Hf3NbSe8 (P-6m2)

Hf3NbSe8 was modelled from Mo3VSe8 (P-6m2; itself a constructed crystal) by replacing V by Nb, then replacing Mo by Hf.

How was it computed?
The geometry is from r2SCAN+D3(BJ) (VASP, 450 eV cutoff) under symmetry constraints. Single-point runs followed with the hybrid HSE06+D3(BJ) (VASP) and MS-PBEl (VASP). Values from rev-vdW-DF2 (VASP) follow a separate relaxation.

Computing times, on virtual CPUs of a shared AMD EPYC server
Method | k-points | One run
r2SCAN+D3(BJ) (VASP) | 10×10×1 | not given
r2SCAN+D3(BJ) (GPAW) | 10×10×1 | 7.7 min on 6 CPUs
rev-vdW-DF2 (VASP) | 10×10×1 | not given
MS-PBEl (VASP) | 10×10×1 | not given
r2SCAN (VASP) | 10×10×1 | not given
HSE06+D3(BJ) (VASP) | 10×10×1 | not given
M06-SX (VASP) | 10×10×1 | not given
One run is the wall time to compute the 12-atom cell from scratch, at fixed geometry with those k-points, plus any analysis of its bands, orbitals and charges, which differs between methods. HSE06+D3(BJ) (VASP) takes its exact exchange from every second k-point along each axis. M06-SX (VASP) takes its exact exchange from every second k-point along each axis.

HSE06+D3(BJ) tends to make a metal's bands too wide and its moments too large, so a GGA is often nearer to measurement. MS-PBEl is a meta-GGA “made simple”, meant for molecules on metals. The density of states is a broadened average over interpolated bands, and can be 20% or more from the value at the Fermi level itself.

What does the calculation predict?
Property | r2SCAN+D3(BJ) | HSE06+D3(BJ) | rev-vdW-DF2 | MS-PBEl
Formation energy (eV/atom) | −1.255 | n/a | −1.087 | n/a
Volume per atom (Å³) | 24.03 | n/a | 23.63 | n/a
Density of states within 0.4 eV of E_F (states/eV per atom) | 0.33 | 0.21 | 0.47 | 0.38

It has no band gap in r2SCAN+D3(BJ), and the states at the Fermi level are mainly Nb d and Se p. It has none in HSE06+D3(BJ) or M06-SX either.

Where are the atoms?
The crystal is hexagonal (P-6m2). Its primitive cell in POSCAR format:
Hf3NbSe8
1.0
3.6031 0 0
-1.8015 3.1203 0
0 0 25.6473
Nb Se Hf
1 8 3
Direct
0 0 0
0 0 0.4348
0 0 0.5652
0.3333 0.6667 0.063
0.3333 0.6667 0.937
0.6667 0.3333 0.181
0.6667 0.3333 0.819
0.6667 0.3333 0.3113
0.6667 0.3333 0.6887
0.3333 0.6667 0.5
0 0 0.2461
0 0 0.7539